Relaxed structures from a DFT study of these cases:
- bis(ethylcyclopentadienyl)ruthenium adsorbed on a full inhibitor layer of trimethoxy(propyl)silane (bound by Si(nPr)(OMe)3 + H* → SiC5H13O2* + CH4O; 2.5 per nm²) on amorphous HfO2 with 6.7 OH per nm²
- the reaction O-H* + Ru(EtCp)2 → O-Ru(EtCp)* + EtCpH (Ru(EtCp)2 = bis(ethylcyclopentadienyl)ruthenium) at a full inhibitor layer of trimethoxy(propyl)silane (bound by Si(nPr)(OMe)3 + H* → SiC5H13O2* + CH4O; 2.5 per nm²) on amorphous HfO2 with 6.7 OH per nm²
- the reaction [C5H13O2Si]* + Ru(EtCp)2 → EtCp* + [C5H13O2Si]Ru(EtCp)* (Ru(EtCp)2 = bis(ethylcyclopentadienyl)ruthenium) at a full inhibitor layer of trimethoxy(propyl)silane (bound by Si(nPr)(OMe)3 + H* → SiC5H13O2* + CH4O; 2.5 per nm²) on amorphous HfO2 with 6.7 OH per nm²
- bis(ethylcyclopentadienyl)ruthenium adsorbed on a full inhibitor layer of trimethoxy(propyl)silane (bound by Si(nPr)(OMe)3 + H* → SiC5H13O2* + CH4O; 2.5 per nm²), less one molecule per cell, on amorphous HfO2 with 6.7 OH per nm²
- the reaction O-H* + Ru(EtCp)2 → O-Ru(EtCp)* + EtCpH (Ru(EtCp)2 = bis(ethylcyclopentadienyl)ruthenium) at a full inhibitor layer of trimethoxy(propyl)silane (bound by Si(nPr)(OMe)3 + H* → SiC5H13O2* + CH4O; 2.5 per nm²), less one molecule per cell, on amorphous HfO2 with 6.7 OH per nm²
- the reaction O-[C5H13O2Si]* + Ru(EtCp)2 → O-Ru(EtCp)* + [C5H13O2Si]EtCp* (Ru(EtCp)2 = bis(ethylcyclopentadienyl)ruthenium) at a full inhibitor layer of trimethoxy(propyl)silane (bound by Si(nPr)(OMe)3 + H* → SiC5H13O2* + CH4O; 2.5 per nm²), less one molecule per cell, on amorphous HfO2 with 6.7 OH per nm²

They can include metastable forms and reference structures, such as a clean host or a free molecule. Learned potentials proposed many of the starting structures, and made any amorphous part.

A slab (C17H46Hf28O67RuSi2), relaxed in r2SCAN+rVV10 with the first 49 atoms held:
161
Lattice="11.0452 0 0 -0.3012 10.8186 0 0 0 32.5" pbc="T T F"
H 3.936 6.808 6
O 4.147 7.473 6.655
H 0.503 1.544 7.021
H 2.618 3.776 7.005
O 1.034 0.885 7.479
O 1.971 3.436 7.627
H 6.892 8.544 7.691
O 1.544 9.102 7.869
O 9.528 8.735 8.066
Hf 3.057 7.979 8.209
H 4.377 10.627 8.22
O 2.018 6.307 8.3
O 4.565 9.685 8.312
O 6.901 8.257 8.61
Hf -0.088 9.996 8.559
O 10.165 4.413 8.75
Hf 2.333 1.742 8.914
O 4.261 1.958 8.916
Hf 1.026 4.792 8.981
H 6.879 6.044 8.958
O 9.872 0.572 9.287
O 6.962 5.309 9.578
O 7.571 2.533 9.751
Hf 8.725 8.243 9.782
O 1.72 0.124 9.932
Hf 5.617 9.168 10.042
O 1.548 3.061 10.13
Hf 8.717 4.309 10.109
O 3.958 7.954 10.117
Hf 5.618 2.347 10.356
O 9.403 6.454 10.389
O 10.53 9.066 10.431
O 5.564 0.263 10.567
Hf 8.797 1.012 10.78
O 7.66 9.826 10.836
O 0.983 5.385 10.872
O 5.046 4.194 10.951
O 6.887 7.56 10.973
O 9.74 2.813 11.216
Hf 6.206 5.764 11.69
O 1.466 8.172 11.661
Hf 0.733 10.249 11.7
Hf -0.152 6.857 11.828
Hf 0.517 3.438 11.92
O 7.726 4.499 11.956
O 4.279 2.079 12.061
O 6.846 1.814 12.203
Hf 3.387 7.977 12.179
O 5.192 9.052 12.168
O 9.985 0.179 12.246
O 1.017 1.508 12.368
O 4.163 6.137 12.392
O 2.795 10.183 12.549
Hf 5.184 0.319 12.638
O 10.291 5.043 12.609
O 9.394 8.126 12.748
Hf 7.374 8.693 12.748
Hf 4.037 3.919 12.793
O 2.072 4.11 13.217
O 6.803 6.874 13.466
O 6.675 10.463 13.499
Hf 7.444 3.195 13.625
O 5.785 4.359 13.578
O 0.443 9.907 13.738
O 0.371 6.91 13.906
Hf 10.73 1.057 13.98
O -0.075 3.136 14.211
O 8.818 1.745 14.255
O 2.958 8.144 14.264
O 4.371 0.321 14.501
Hf 10.258 5.16 14.583
Hf 10.096 8.606 14.706
Hf 2.278 10.139 14.692
O 3.853 2.983 14.76
O 8.317 4.676 14.809
O 7.969 8.801 14.835
O 1.531 1.199 15.076
O 6.505 1.946 15.084
Hf 1.87 3.205 15.097
Hf 7.84 0.186 15.151
H 5.712 4.889 15.152
Hf 7.32 6.774 15.421
O 9.586 10.556 15.39
O 9.447 6.849 15.547
Hf 1.845 6.967 15.466
O 0.959 5.031 15.716
O 5.831 5.427 15.976
O 0.874 8.599 15.966
Hf 4.812 1.548 16.091
O 5.932 8.076 16.199
H 5.078 7.643 16.342
H 5.836 9.795 16.597
O 2.986 10.588 16.634
O 6.056 10.769 16.598
O 3.269 6.355 16.686
H 9.17 3.278 16.892
O 2.855 3.187 16.994
H 0.346 0.124 17.192
H 6.427 3.408 17.229
O 5.497 3.138 17.286
H 9.701 4.899 17.406
Hf 4.316 4.897 17.54
H 9.379 8.264 17.639
C 9.226 3.968 17.739
H 0.542 1.75 17.789
O 7.979 6.764 17.782
H 2.425 3.119 17.858
H 7.72 8.803 18.043
C 0.37 0.714 18.108
H 9.245 0.923 18.136
O 7.908 4.205 18.213
C 8.479 8.035 18.213
Si 2.865 10.671 18.239
O 4.307 1.07 18.361
H 9.843 3.518 18.521
H 4.808 8.017 18.524
O 5.744 5.651 18.708
C 10.06 0.61 18.796
Si 7.325 5.627 18.823
H 1.043 7.714 18.756
H 5.446 9.626 18.933
C 1.516 0.238 19.005
O 3.376 9.397 19.1
H 9.565 10.395 19.095
C 4.695 8.871 19.188
O 3.367 4.439 19.253
H 10.571 5.555 19.348
H 8.746 8.003 19.27
H 6.002 1.564 19.415
H 0.914 10.119 19.489
C 4.925 1.516 19.574
H 10.011 1.224 19.698
C 0.991 7.208 19.711
H 1.681 0.942 19.833
H 4.547 2.505 19.833
C 0.186 6.066 20.031
Ru 2.208 5.562 20.176
H 4.852 8.535 20.214
H 4.706 0.804 20.374
C 7.821 5.902 20.592
H 0.32 3.022 20.713
H 9.689 3.588 20.659
H 8.874 6.176 20.696
C 1.762 7.534 20.874
H 7.017 7.895 20.875
H 2.493 8.323 20.928
H 7.723 4.92 21.075
C 10.521 3.35 21.325
H 5.896 6.608 21.255
C 6.944 6.909 21.347
C 0.461 5.684 21.391
C 1.429 6.605 21.897
H 10.207 2.517 21.956
C 10.916 4.554 22.169
H 10.035 4.925 22.711
C 7.335 7.026 22.815
H 0.595 4.253 22.931
H 1.884 6.549 22.874
H 8.374 7.348 22.918
H 7.236 6.061 23.318
H 6.705 7.744 23.344
